Relaxed structures from a DFT study of these cases:
- an N dangling bond (backed by two Si) with added H near the interface of nitrided SiO2 on Si0.75Ge0.25(110) strained to Si
- an N dangling bond (backed by two Si) near the interface of nitrided SiO2 on Si0.75Ge0.25(110) strained to Si

They can include metastable forms and reference structures, such as a clean host or a free molecule. Learned potentials proposed many of the starting structures, and made any amorphous part.

A periodic cell (Ge24H5N8O68Si131, charge -1), relaxed in r2SCAN:
236
Lattice="10.8886 0 0 0 11.5491 0 -0.7137 -0.4219 31.6983" pbc="T T T"
Si 1.373 7.808 0.523
Si 2.537 5.685 0.631
Si 7.733 1.779 0.871
Si 7.932 5.52 0.857
Si 6.658 7.504 0.887
Si 2.777 9.611 0.914
Si 6.526 11.352 0.897
Si 2.296 1.945 1.027
Si 7.941 9.456 1.006
Si 1.195 11.399 0.971
Si 6.479 3.713 1.106
Si 1.054 3.933 1.096
Ge 10.779 7.629 2.593
Si 9.29 1.819 2.711
Si 3.776 5.743 2.714
Si 9.294 5.717 2.778
Si 3.757 1.772 2.891
Ge 5.292 7.561 2.856
Si 3.946 9.529 2.905
Si 9.325 9.536 2.884
Si 5.208 11.454 2.855
Si 10.683 11.453 2.876
Ge 5.088 3.761 2.978
Si 10.586 3.789 2.95
Si 7.938 1.834 4.677
Si 2.487 5.694 4.697
Si 7.973 5.701 4.75
Si 1.113 7.583 4.705
Si 6.575 -0.064 4.768
Si 1.132 3.778 4.798
Si 6.607 3.773 4.815
Si 6.595 7.575 4.84
Ge 2.497 9.512 4.797
Ge 7.957 9.527 4.834
Si 1.075 11.43 4.835
Ge 2.456 1.803 4.859
Si 3.874 5.674 6.641
Ge 9.273 1.804 6.681
Si 5.273 3.78 6.742
Si 9.312 5.707 6.689
Si 5.225 7.597 6.742
Si 10.673 7.611 6.678
Si 5.269 11.425 6.742
Ge 3.898 1.829 6.811
Ge 10.693 3.775 6.762
Si 3.886 9.523 6.754
Si 9.307 9.511 6.797
Si 10.651 11.413 6.756
Ge 2.518 5.674 8.627
Si 1.133 7.618 8.629
Ge 1.146 -0.109 8.702
Si 7.937 1.809 8.673
Si 1.152 3.723 8.722
Si 6.589 3.727 8.672
Ge 7.95 5.681 8.652
Si 6.561 7.619 8.689
Si 2.534 9.497 8.68
Si 7.956 9.513 8.721
Si 6.604 11.43 8.688
Si 2.518 1.835 8.757
Si 9.301 1.8 10.607
Si -0.19 3.692 10.639
Ge 5.23 3.742 10.631
Si 3.879 5.699 10.587
Ge 9.363 5.671 10.64
Si -0.173 7.638 10.607
Si 5.233 7.6 10.627
Si 3.842 9.478 10.636
Si 9.318 9.518 10.646
Si -0.223 -0.113 10.662
Ge 5.223 -0.124 10.664
Si 3.834 1.813 10.693
Si 7.945 1.794 12.534
Ge 2.488 5.673 12.521
Si 1.168 -0.125 12.569
Si 6.583 -0.095 12.65
Si 2.526 1.785 12.649
Si 1.144 3.692 12.57
Si 6.596 3.694 12.58
Ge 7.94 5.665 12.626
Si 1.121 7.632 12.578
Si 6.552 7.6 12.57
Si 2.528 9.515 12.585
Ge 7.966 9.511 12.632
Ge -0.168 -0.155 14.544
Ge 9.287 1.796 14.502
Si -0.234 3.74 14.461
Si 5.236 3.663 14.479
Ge 3.929 5.65 14.485
Si -0.214 7.592 14.531
Si 5.26 7.639 14.515
Si 3.9 9.553 14.513
Si 5.292 -0.121 14.64
Si 3.865 1.761 14.617
Si 9.341 5.665 14.562
Si 9.318 9.489 14.615
Si 1.106 3.716 16.351
Si 6.538 3.686 16.397
Si 2.501 5.585 16.369
Ge 1.279 7.609 16.405
Si 6.672 7.657 16.397
Si 2.429 1.807 16.518
Ge 7.935 1.781 16.533
Ge 7.916 5.636 16.5
Si 2.594 9.583 16.454
Si 1.112 -0.143 16.559
Si 8.08 9.512 16.623
Si 6.588 -0.205 16.67
Si 3.929 5.628 18.176
Si 5.239 7.545 18.194
Si 5.222 3.705 18.307
Si -0.155 3.771 18.3
Si 9.436 5.697 18.32
Si 9.35 1.864 18.447
Si -0.003 7.498 18.372
Si -0.243 -0.081 18.537
Si 3.748 1.775 18.459
Si 3.821 9.365 18.454
Si 5.082 -0.116 18.563
Si 9.483 9.371 18.592
O 0.964 3.977 19.508
O 6.355 3.993 19.507
O 3.209 5.846 19.639
O 6.016 7.402 19.634
O 2.754 8.88 19.626
H 8.489 1.924 19.662
O 0.738 0.213 19.823
O 9.065 5.928 19.932
O 8.612 9.007 19.946
N 0.657 7.083 19.975
O 5.635 0.392 20.086
N 3.167 1.404 20.121
Si 1.869 8.055 20.736
Si 1.665 1.04 20.856
Si 10.29 6.339 20.965
Si 4.629 1.281 21.059
Si 1.057 3.916 21.139
Si 6.032 4.025 21.11
Si 3.461 5.671 21.237
Si 5.938 7.116 21.223
O 4.976 2.838 21.316
O 0.891 2.338 21.474
N 5.209 5.535 21.514
Si 8.533 8.457 21.483
O 2.536 4.401 21.637
O 1.133 9.239 21.569
O 7.434 7.296 21.733
N -0.203 4.89 21.813
O 7.369 3.547 21.901
N 2.839 7.152 21.894
O 9.841 7.591 21.908
O 5.145 8.307 21.99
O 1.999 0.113 22.121
O 8.229 9.78 22.326
O 4.686 0.661 22.539
O 8.294 0.901 22.587
Si 1.726 10.202 22.721
Si 7.855 2.433 23.017
Si 3.847 8.129 22.951
O 3.119 9.542 23.222
Si 10.086 4.513 23.417
Si 8.051 11.003 23.351
O 9.222 3.118 23.568
Si 5.536 0.787 23.92
O 6.509 2.129 23.934
O 9.069 5.673 23.912
O 0.68 10.337 23.898
O 6.547 11.063 23.964
O 0.596 4.46 24.228
O 4.328 7.574 24.389
O 9.059 10.691 24.555
O 6.841 6.873 24.812
O 4.448 0.735 25.122
Si -0.333 10.486 25.126
Si 8.211 6.086 25.238
Si 5.373 6.981 25.488
Si 0.99 5.006 25.718
O 0.851 6.652 25.714
O 0.02 0.282 25.936
O 4.854 5.517 25.851
H 7.85 4.895 26.011
O -0.163 9.147 26.018
O 2.5 4.495 26.061
O 9.108 7.123 26.084
Si -0.28 7.584 26.445
Si 4.155 0 26.54
O 4.92 10.144 26.515
O -0.164 4.388 26.621
Si 3.912 4.69 26.849
O 2.61 -0.316 26.946
O 5.447 7.747 26.924
O 4.805 3.345 27.093
Si -0.594 0.784 27.362
O 8.891 -0.059 27.468
O 9.988 2.316 27.498
O 4.817 0.847 27.739
Si 5.519 9.18 27.656
O 7.048 9.592 27.949
O -0.101 7.439 28.039
Si -0.077 3.719 28.155
Si 4.918 2.331 28.345
O 3.691 5.401 28.297
Si 1.837 10.908 28.354
O 0.515 0.259 28.464
O 1.151 4.906 28.516
O 1.461 9.363 28.616
Si 8.163 10.578 28.559
H 0.679 2.784 29.044
O 9.584 4.467 29.015
O 4.671 9.275 29.063
O 3.646 2.736 29.245
Si 0.846 7.981 29.215
O 9.313 9.662 29.23
O 6.241 2.302 29.277
Si 2.386 5.481 29.289
O 2.911 -0.349 29.564
O 2.119 7.057 29.586
O 7.481 -0.023 29.683
O 8.668 2.339 30.127
Si 7.312 1.497 30.217
Si 3.93 10.119 30.247
Si 9.117 3.869 30.408
H 2.644 1.062 30.681
N -0.043 8.061 30.718
Si 3.379 3.176 30.776
N 2.619 4.728 30.849
Si 9.681 9.324 30.754
O 7.988 4.816 31.12
O 4.976 10.955 31.159
O 3.08 9.212 31.292
N 2.568 1.813 31.363
H 5.021 7.15 31.416
O -0.602 10.673 31.449
O 4.811 3.399 31.489
O -0.583 3.712 31.477
O 8.313 8.889 31.479

A periodic cell (Ge24H5N8O68Si131, charge -1), relaxed in r2SCAN:
236
Lattice="10.8886 0 0 0 11.5491 0 -0.7137 -0.4219 31.6983" pbc="T T T"
Si 1.29 7.717 0.53
Si 2.543 5.612 0.712
Si 2.788 9.508 0.828
Si 7.77 1.741 0.909
Si 7.9 5.481 0.897
Si 6.621 7.455 0.918
Si 1.178 11.279 0.936
Si 6.51 11.335 0.926
Si 2.251 1.835 0.965
Si 7.878 9.42 1.03
Si 1.062 3.857 1.099
Si 6.488 3.639 1.185
Ge 10.766 7.574 2.628
Si 9.31 1.748 2.739
Si 3.775 5.697 2.769
Si 9.28 5.661 2.802
Si 3.724 1.728 2.855
Si 10.575 3.731 2.943
Ge 5.265 7.526 2.884
Si 3.896 9.48 2.874
Si 9.312 9.481 2.879
Si 5.168 11.412 2.859
Si 10.7 11.375 2.878
Ge 5.073 3.71 3.03
Si 7.929 1.778 4.688
Si 2.471 5.653 4.729
Si 1.101 7.543 4.732
Ge 2.439 1.762 4.84
Si 1.117 3.737 4.797
Si 6.602 3.721 4.848
Si 7.955 5.656 4.768
Ge 2.49 9.469 4.799
Ge 7.945 9.489 4.833
Si 1.069 11.382 4.845
Si 6.548 11.439 4.769
Si 6.584 7.537 4.853
Ge 9.26 1.765 6.692
Si 3.867 5.639 6.66
Si 9.299 5.675 6.701
Si 10.656 7.581 6.695
Si 5.256 11.392 6.748
Ge 3.883 1.795 6.799
Si 5.262 3.742 6.764
Ge 10.676 3.739 6.761
Si 5.217 7.563 6.755
Si 3.878 9.488 6.756
Si 9.292 9.482 6.799
Si 10.642 11.379 6.763
Ge 2.506 5.65 8.638
Si 1.122 7.596 8.639
Si 7.927 1.783 8.684
Si 1.14 3.699 8.72
Si 6.58 3.701 8.689
Ge 7.938 5.657 8.663
Si 6.553 7.596 8.698
Si 2.525 9.473 8.682
Si 7.945 9.492 8.725
Ge 1.137 11.415 8.707
Si 6.591 11.408 8.693
Si 2.507 1.812 8.752
Si 9.294 1.785 10.613
Si -0.198 3.678 10.64
Ge 5.219 3.729 10.64
Si 3.869 5.685 10.594
Ge 9.355 5.657 10.646
Si -0.183 7.625 10.614
Si 5.223 7.587 10.632
Si 3.833 9.465 10.639
Si 9.309 9.506 10.648
Si -0.23 -0.127 10.666
Ge 5.212 -0.137 10.668
Si 3.823 1.8 10.691
Si 7.938 1.79 12.538
Ge 2.478 5.67 12.526
Si 1.161 -0.128 12.57
Si 2.518 1.782 12.649
Si 1.136 3.688 12.57
Si 6.59 3.691 12.582
Ge 7.932 5.662 12.629
Si 1.113 7.63 12.582
Si 6.546 7.597 12.571
Si 2.52 9.512 12.587
Ge 7.958 9.51 12.633
Si 6.574 -0.097 12.652
Ge -0.174 -0.148 14.545
Ge 9.28 1.802 14.505
Si -0.242 3.747 14.46
Si 5.229 3.67 14.477
Ge 3.924 5.657 14.485
Si -0.223 7.601 14.531
Si 5.254 7.646 14.512
Si 3.895 9.56 14.512
Si 5.286 -0.113 14.642
Si 3.859 1.768 14.615
Si 9.334 5.672 14.565
Si 9.311 9.498 14.615
Si 1.102 3.731 16.346
Si 6.534 3.702 16.391
Si 2.493 5.602 16.365
Ge 1.275 7.627 16.4
Si 6.667 7.676 16.391
Si 2.426 1.823 16.517
Ge 7.93 1.798 16.535
Ge 7.909 5.654 16.501
Si 2.592 9.599 16.454
Si 1.11 -0.127 16.556
Si 8.074 9.531 16.623
Si 6.583 -0.187 16.673
Si 3.922 5.66 18.167
Si 5.235 7.575 18.189
Si 5.214 3.737 18.292
Si -0.158 3.8 18.294
Si 9.433 5.725 18.319
Si 9.349 1.89 18.447
Si -0.007 7.529 18.365
Si -0.24 -0.051 18.534
Si 3.747 1.803 18.457
Si 3.817 9.396 18.457
Si 5.08 -0.088 18.566
Si 9.483 9.403 18.587
O 0.968 4.017 19.498
O 6.354 4.045 19.481
O 3.203 5.883 19.631
O 6.036 7.431 19.617
O 2.742 8.932 19.631
H 8.49 1.947 19.662
O 0.744 0.25 19.817
O 9.068 5.955 19.934
O 8.621 9.045 19.95
N 0.656 7.128 19.971
O 5.633 0.422 20.088
N 3.171 1.447 20.124
Si 1.859 8.105 20.739
Si 1.667 1.079 20.852
Si 10.296 6.378 20.957
Si 4.635 1.325 21.059
Si 1.07 3.954 21.126
Si 6.038 4.08 21.083
Si 3.464 5.718 21.227
Si 5.946 7.162 21.207
O 4.998 2.881 21.299
O 0.892 2.381 21.465
N 5.212 5.583 21.498
Si 8.548 8.498 21.485
O 2.544 4.443 21.634
O 1.122 9.28 21.586
O 7.435 7.352 21.735
N -0.183 4.933 21.81
O 7.392 3.626 21.862
N 2.836 7.195 21.887
O 9.846 7.618 21.912
O 5.142 8.357 21.956
O 1.985 0.16 22.125
O 8.286 9.82 22.341
O 4.685 0.724 22.544
O 8.285 0.964 22.484
Si 1.729 10.249 22.731
Si 3.852 8.181 22.927
Si 7.867 2.487 22.954
O 3.133 9.597 23.197
Si 8.072 11.089 23.3
Si 10.073 4.552 23.387
O 9.236 3.149 23.534
Si 5.566 0.854 23.911
O 6.546 2.193 23.892
O 9.059 5.705 23.889
O 0.711 10.38 23.936
O 6.572 11.124 23.915
O 0.551 4.494 24.265
O 4.329 7.621 24.36
O 9.092 10.896 24.515
O 6.809 6.847 24.75
O 4.542 0.842 25.139
Si -0.331 10.619 25.125
Si 8.198 6.133 25.208
Si 5.373 7.062 25.473
O 0.814 6.821 25.616
Si 0.971 5.189 25.664
O 0.045 0.401 25.946
O 4.79 5.651 25.941
H 7.875 4.949 26.012
O 9.075 7.202 26.035
O -0.294 9.283 26.035
O 2.432 4.642 26.098
Si -0.33 7.713 26.412
Si 4.189 0.22 26.611
O 4.714 10.24 26.645
O -0.21 4.731 26.676
O 5.568 7.896 26.842
Si 3.862 4.771 26.895
O 2.674 0.304 27.067
O 4.789 3.458 27.137
H 2.133 9.636 27.154
Si -0.373 0.775 27.47
O 8.997 0.189 27.623
Si 5.56 9.303 27.637
O 5.151 0.972 27.691
O -0.381 2.365 27.726
O 7.076 9.857 27.756
O -0.103 7.492 27.989
Si -0.173 3.918 28.059
Si 1.957 10.662 28.212
Si 5.02 2.415 28.366
O 3.548 5.408 28.356
O 0.619 0.049 28.485
Si 8.183 10.708 28.555
O 1.248 4.228 28.747
O 9.557 4.51 29.031
O 4.91 9.159 29.142
O 9.216 9.658 29.229
O 6.325 2.48 29.342
O 3.724 2.708 29.277
Si 0.689 7.919 29.336
O 1.321 9.361 29.255
Si 2.309 5.261 29.402
O 3.102 11.018 29.405
O 1.773 6.75 29.64
O 7.449 0.044 29.7
O 8.739 2.342 30.137
Si 4.035 10.012 30.238
Si 7.334 1.558 30.251
Si 9.134 3.875 30.452
H 2.557 0.933 30.567
Si 3.38 3.032 30.816
N -0.302 7.86 30.784
Si 9.556 9.247 30.753
N 2.665 4.614 30.956
N 2.452 1.687 31.247
O 8 4.783 31.171
O 4.991 10.936 31.184
O 3.219 9.093 31.323
O -0.487 3.75 31.42
H 4.996 7.069 31.439
O 8.133 8.894 31.418
O -0.696 10.553 31.497
O 4.767 3.148 31.611

A periodic cell (Ge24H5N8O68Si131, net moment 1 μB), relaxed in r2SCAN:
236
Lattice="10.8886 0 0 0 11.5491 0 -0.7137 -0.4219 31.6983" pbc="T T T"
Si 1.313 7.772 0.533
Si 2.511 5.649 0.698
Si 7.755 1.775 0.872
Si 7.964 5.51 0.927
Si 6.689 7.489 0.901
Si 2.787 9.537 0.887
Si 7.96 9.452 1.028
Si 6.548 11.337 0.957
Si 1.222 11.35 0.975
Si 2.336 1.883 1.091
Si 6.507 3.705 1.142
Si 1.066 3.855 1.099
Ge 10.787 7.606 2.627
Si 9.307 1.781 2.724
Si 3.777 5.728 2.746
Si 9.312 5.696 2.832
Si 3.777 1.744 2.943
Si 10.588 3.756 2.945
Ge 5.305 7.541 2.857
Si 3.948 9.499 2.882
Si 9.343 9.511 2.892
Si 5.213 11.43 2.884
Si 10.704 11.416 2.873
Ge 5.093 3.744 2.994
Si 7.941 1.811 4.687
Si 2.496 5.677 4.731
Si 1.125 7.561 4.741
Si 1.139 3.76 4.803
Si 6.617 3.759 4.837
Si 7.981 5.687 4.791
Ge 2.514 9.49 4.8
Ge 7.967 9.503 4.844
Si 1.09 11.408 4.839
Si 6.584 11.461 4.792
Ge 2.461 1.785 4.894
Si 6.596 7.556 4.854
Ge 9.284 1.79 6.691
Si 3.886 5.661 6.665
Si 9.321 5.702 6.719
Si 10.684 7.602 6.701
Ge 3.912 1.816 6.838
Si 5.279 3.768 6.763
Ge 10.696 3.767 6.77
Si 5.231 7.584 6.758
Si 3.894 9.509 6.769
Si 9.315 9.496 6.813
Si 5.277 11.408 6.766
Si 10.658 11.395 6.762
Ge 2.521 5.674 8.649
Ge 1.149 -0.116 8.713
Si 7.945 1.798 8.688
Si 1.158 3.72 8.732
Si 6.6 3.721 8.691
Ge 7.955 5.679 8.68
Si 1.137 7.623 8.653
Si 6.565 7.62 8.707
Si 2.542 9.495 8.692
Si 7.966 9.507 8.735
Si 6.61 11.419 8.707
Si 2.522 1.829 8.775
Si 9.308 1.797 10.621
Si -0.187 3.691 10.649
Ge 5.23 3.741 10.645
Si 3.886 5.703 10.61
Si -0.166 7.637 10.632
Si 5.236 7.603 10.646
Si 3.846 9.48 10.647
Si -0.219 -0.116 10.672
Ge 5.23 -0.125 10.679
Si 3.84 1.81 10.707
Ge 9.372 5.674 10.667
Si 9.325 9.515 10.659
Si 7.947 1.8 12.547
Ge 2.492 5.682 12.539
Si 1.172 -0.122 12.582
Si 1.152 3.697 12.579
Si 6.598 3.7 12.593
Ge 7.939 5.673 12.641
Si 1.123 7.638 12.599
Si 6.553 7.608 12.59
Si 2.533 9.518 12.603
Ge 7.968 9.518 12.65
Si 6.585 -0.087 12.666
Si 2.528 1.788 12.66
Ge 9.292 1.809 14.513
Si 5.236 3.674 14.49
Si -0.232 3.753 14.466
Ge 3.933 5.664 14.502
Si -0.218 7.608 14.542
Si 5.263 7.654 14.536
Si 3.899 9.564 14.537
Ge -0.169 -0.148 14.557
Si 3.871 1.769 14.624
Si 9.343 5.678 14.571
Si 9.312 9.502 14.641
Si 5.297 -0.115 14.655
Si 1.112 3.736 16.352
Si 6.543 3.698 16.407
Si 2.498 5.609 16.385
Ge 1.273 7.632 16.42
Si 6.668 7.673 16.429
Si 2.427 1.823 16.518
Ge 7.938 1.792 16.545
Ge 7.914 5.651 16.511
Si 2.59 9.602 16.478
Si 1.111 -0.126 16.571
Si 6.59 -0.193 16.682
Si 8.076 9.525 16.657
Si 3.923 5.658 18.189
Si 5.231 7.577 18.224
Si 5.21 3.729 18.303
Si -0.149 3.789 18.297
Si 9.435 5.715 18.328
Si 3.752 1.792 18.446
Si -0.015 7.526 18.38
Si -0.238 -0.059 18.543
Si 9.354 1.886 18.458
Si 3.809 9.397 18.476
Si 5.092 -0.096 18.557
Si 9.478 9.406 18.625
O 0.985 3.986 19.508
O 6.328 4.011 19.529
H 8.506 1.951 19.683
O 3.206 5.877 19.664
O 5.992 7.458 19.686
O 2.759 8.937 19.694
O 0.735 0.219 19.853
O 9.058 5.951 19.952
N 0.655 7.111 19.997
O 8.651 9.089 20.039
O 5.647 0.419 20.092
N 3.172 1.434 20.128
Si 1.857 8.085 20.756
Si 1.674 1.06 20.85
Si 4.634 1.302 21.045
Si 10.295 6.349 20.961
Si 1.077 3.923 21.126
Si 6.006 4.057 21.119
Si 3.458 5.702 21.252
Si 5.941 7.151 21.262
O 4.986 2.846 21.381
O 0.906 2.354 21.497
Si 8.577 8.472 21.536
N 5.203 5.567 21.55
O 1.11 9.248 21.636
O 2.534 4.432 21.669
N -0.2 4.884 21.805
O 7.437 7.353 21.776
O 7.356 3.605 21.925
N 2.825 7.178 21.926
O 9.857 7.565 21.958
O 2.009 0.143 22.137
O 5.155 8.317 22.087
O 4.693 0.643 22.528
O 8.227 0.919 22.508
O 8.377 9.75 22.504
Si 1.745 10.237 22.728
Si 7.822 2.449 22.979
Si 3.822 8.141 22.981
O 3.119 9.571 23.269
Si 10.035 4.489 23.352
Si 8.081 11.066 23.354
O 9.208 3.08 23.561
Si 5.552 0.774 23.88
O 6.503 2.124 23.942
O 9.007 5.634 23.851
O 0.749 10.431 23.973
O 6.58 11.065 23.992
O 0.496 4.445 24.269
O 4.242 7.587 24.456
O 9.123 11.034 24.602
O 6.751 6.81 24.693
O 4.448 0.677 25.1
Si 8.154 6.119 25.138
Si -0.321 10.601 25.125
Si 5.345 6.975 25.469
Si 0.928 5.184 25.627
O 0.779 6.82 25.584
O 4.821 5.531 25.915
O 9.018 7.264 25.885
H 7.863 4.991 26.032
O -0.264 9.281 26.049
O 0.227 0.313 26.072
O 2.394 4.644 26.058
Si -0.395 7.686 26.347
H 1.705 0.047 26.356
Si 4.189 -0.013 26.515
O 4.734 10.058 26.624
O -0.241 4.767 26.675
Si 3.829 4.698 26.842
O 2.507 -0.297 26.907
O 5.597 7.75 26.888
O 4.636 3.296 27.046
Si -0.429 0.813 27.515
O 8.995 0.151 27.562
O 4.737 0.837 27.733
O -0.413 2.392 27.665
Si 5.6 9.157 27.661
O 7.091 9.776 27.764
O -0.278 7.44 27.939
Si -0.176 3.953 28.052
Si 4.855 2.337 28.337
O 3.59 5.33 28.316
Si 1.854 10.735 28.483
Si 8.182 10.677 28.542
O 0.617 0.19 28.605
O 1.453 9.201 28.576
O 1.283 4.173 28.677
O 9.613 4.536 29.071
O 4.87 9.138 29.126
O 6.217 2.316 29.191
Si 0.67 7.86 29.172
O 9.307 9.723 29.192
O 3.627 2.7 29.293
Si 2.328 5.224 29.346
O 1.774 6.729 29.425
O 3.065 11.015 29.48
O 7.43 0.019 29.645
O 8.624 2.379 29.961
Si 7.268 1.542 30.204
Si 4.048 9.952 30.288
Si 9.147 3.829 30.456
N -0.126 8.03 30.682
Si 9.656 9.352 30.74
H 2.808 0.957 30.802
Si 3.423 3.112 30.855
N 2.638 4.655 30.924
O 8.089 4.783 31.208
O 3.08 9.057 31.219
O 4.988 10.869 31.204
N 2.611 1.742 31.409
O -0.477 3.494 31.371
H 5.091 7.108 31.397
O 8.257 8.973 31.418
O -0.549 10.672 31.398
O 4.885 3.351 31.473

A periodic cell (Ge24H5N8O68Si131, charge +1), relaxed in HSE06:
236
Lattice="10.8886 0 0 0 11.5491 0 -0.7137 -0.4219 31.6983" pbc="T T T"
Si 1.344 7.775 0.531
Si 2.517 5.644 0.689
Si 7.753 1.766 0.872
Si 7.96 5.502 0.929
Si 6.7 7.485 0.909
Si 2.803 9.542 0.898
Si 7.975 9.441 1.046
Si 6.56 11.324 0.956
Si 1.235 11.352 0.988
Si 2.343 1.887 1.081
Si 1.068 3.855 1.098
Si 6.507 3.694 1.151
Ge 10.795 7.599 2.623
Si 9.312 1.778 2.718
Si 3.777 5.723 2.744
Si 9.315 5.689 2.83
Si 3.784 1.741 2.938
Si 10.593 3.753 2.948
Ge 5.311 7.531 2.864
Si 3.961 9.495 2.9
Si 9.354 9.506 2.913
Si 5.223 11.427 2.887
Si 10.713 11.416 2.885
Ge 5.095 3.741 3.007
Si 7.946 1.806 4.68
Si 2.498 5.672 4.725
Si 1.136 7.564 4.73
Si 1.144 3.756 4.801
Si 6.625 3.752 4.837
Si 7.984 5.68 4.787
Ge 2.517 9.494 4.805
Si 6.587 11.458 4.795
Ge 2.466 1.782 4.891
Si 6.603 7.549 4.859
Ge 7.967 9.501 4.854
Si 1.09 11.407 4.85
Ge 9.281 1.787 6.687
Si 3.888 5.656 6.66
Si 9.324 5.696 6.715
Si 10.682 7.599 6.694
Ge 3.913 1.814 6.837
Si 5.286 3.764 6.76
Ge 10.699 3.759 6.766
Si 5.233 7.58 6.759
Si 3.901 9.507 6.767
Si 9.316 9.493 6.816
Si 5.281 11.409 6.764
Si 10.657 11.394 6.766
Ge 2.522 5.665 8.639
Si 1.141 7.612 8.641
Si 7.943 1.799 8.681
Si 1.158 3.713 8.73
Si 6.6 3.718 8.688
Ge 7.956 5.675 8.673
Si 6.568 7.613 8.704
Si 2.541 9.488 8.687
Si 7.962 9.504 8.736
Ge 1.152 11.43 8.713
Si 6.614 11.421 8.705
Si 2.521 1.827 8.774
Si 9.306 1.797 10.612
Si -0.187 3.687 10.644
Ge 5.23 3.74 10.641
Si 3.883 5.699 10.597
Si -0.168 7.639 10.615
Si 5.235 7.599 10.637
Si 3.845 9.475 10.645
Si -0.222 -0.116 10.67
Ge 5.223 -0.127 10.674
Si 3.835 1.811 10.706
Ge 9.371 5.671 10.656
Si 9.322 9.516 10.66
Si 7.944 1.799 12.533
Ge 2.484 5.68 12.527
Si 1.17 -0.122 12.573
Si 1.147 3.694 12.572
Si 6.598 3.697 12.587
Ge 7.938 5.67 12.634
Si 1.12 7.641 12.585
Si 6.551 7.606 12.58
Si 2.527 9.519 12.59
Ge 7.965 9.517 12.643
Si 6.584 -0.089 12.656
Si 2.523 1.788 12.656
Ge -0.173 -0.147 14.546
Ge 9.286 1.807 14.499
Si 5.231 3.673 14.48
Si -0.236 3.752 14.459
Ge 3.93 5.663 14.488
Si -0.222 7.604 14.531
Si 5.258 7.654 14.522
Si 3.899 9.563 14.516
Si 5.289 -0.112 14.641
Si 3.865 1.769 14.615
Si 9.339 5.675 14.567
Si 9.312 9.498 14.63
Si 1.109 3.735 16.344
Si 6.532 3.698 16.397
Si 2.494 5.606 16.368
Ge 1.269 7.631 16.403
Si 6.664 7.675 16.409
Si 2.424 1.823 16.506
Ge 7.927 1.793 16.525
Ge 7.906 5.651 16.499
Si 2.586 9.602 16.454
Si 1.113 -0.124 16.556
Si 8.071 9.526 16.64
Si 6.582 -0.193 16.666
Si 3.92 5.653 18.173
Si 5.222 7.573 18.202
Si 5.201 3.721 18.295
Si -0.159 3.791 18.284
Si 9.434 5.718 18.313
Si 3.744 1.787 18.441
Si 9.348 1.885 18.431
Si -0.023 7.529 18.37
Si -0.241 -0.052 18.526
Si 3.802 9.391 18.454
Si 5.074 -0.099 18.55
Si 9.475 9.412 18.611
O 0.956 3.984 19.504
O 6.319 4.002 19.512
O 3.196 5.875 19.639
H 8.5 1.943 19.654
O 5.985 7.458 19.657
O 2.741 8.931 19.652
O 0.719 0.241 19.835
O 9.061 5.948 19.932
N 0.647 7.113 19.978
O 8.643 9.108 20.017
O 5.628 0.41 20.078
N 3.162 1.421 20.112
Si 1.856 8.082 20.732
Si 1.662 1.066 20.84
Si 10.287 6.354 20.947
Si 4.622 1.297 21.036
Si 1.063 3.931 21.121
Si 5.99 4.051 21.101
Si 3.451 5.706 21.226
Si 5.932 7.152 21.232
O 4.963 2.846 21.346
O 0.908 2.362 21.49
N 5.195 5.567 21.516
Si 8.563 8.484 21.511
O 2.521 4.445 21.648
O 1.114 9.247 21.61
O 7.425 7.367 21.742
N -0.209 4.895 21.802
O 7.328 3.594 21.915
N 2.826 7.182 21.898
O 9.843 7.578 21.928
O 1.986 0.143 22.124
O 5.146 8.316 22.052
O 4.687 0.654 22.521
O 8.224 0.927 22.508
O 8.37 9.761 22.482
Si 1.748 10.23 22.702
Si 7.799 2.451 22.979
Si 3.824 8.14 22.958
O 3.114 9.566 23.242
Si 10.02 4.496 23.348
Si 8.057 11.071 23.333
O 9.182 3.095 23.55
Si 5.527 0.773 23.89
O 6.489 2.118 23.941
O 9.003 5.645 23.857
O 0.743 10.414 23.952
O 6.567 11.069 23.973
O 0.479 4.432 24.264
O 4.252 7.593 24.427
O 9.11 11.022 24.587
O 6.749 6.804 24.717
O 4.431 0.668 25.1
Si -0.359 10.509 25.066
Si 8.14 6.092 25.151
Si 5.33 6.981 25.467
Si 0.921 5.146 25.63
O 0.77 6.781 25.607
O 4.78 5.544 25.895
O 9.011 7.206 25.936
H 7.842 4.939 26.009
O -0.291 9.232 26.016
O 0.215 0.281 26.053
O 2.381 4.602 26.06
H 1.217 0.181 26.167
Si -0.402 7.639 26.369
Si 4.138 -0.026 26.524
O 4.817 10.09 26.6
O -0.246 4.719 26.676
Si 3.82 4.695 26.836
O 2.53 -0.332 26.91
O 5.566 7.748 26.888
O 4.658 3.319 27.055
O 9.013 0.099 27.552
Si -0.437 0.79 27.588
O 4.728 0.853 27.715
O -0.41 2.363 27.684
Si 5.598 9.158 27.656
O 7.113 9.717 27.802
O -0.261 7.45 27.961
Si -0.18 3.936 28.064
Si 4.855 2.335 28.326
O 3.566 5.334 28.303
Si 1.929 10.73 28.405
O 0.642 0.146 28.586
O 1.491 9.198 28.569
Si 8.185 10.643 28.556
O 1.268 4.171 28.7
O 9.599 4.513 29.072
O 4.853 9.15 29.116
O 6.211 2.306 29.197
Si 0.705 7.88 29.179
O 9.319 9.722 29.227
O 3.636 2.717 29.291
Si 2.326 5.221 29.349
O 1.776 6.724 29.452
O 3.052 11.018 29.515
O 7.445 0.021 29.633
O 8.618 2.372 29.983
Si 7.26 1.535 30.197
Si 4.046 9.96 30.288
Si 9.136 3.824 30.463
N -0.091 8.043 30.699
H 2.758 0.967 30.763
Si 9.678 9.349 30.766
Si 3.426 3.108 30.851
N 2.644 4.653 30.928
O 8.083 4.781 31.214
O 5.012 10.847 31.21
O 3.106 9.066 31.253
N 2.608 1.739 31.398
O -0.494 3.501 31.388
H 5.101 7.118 31.41
O -0.547 10.672 31.434
O 4.876 3.338 31.495
O 8.295 8.951 31.461
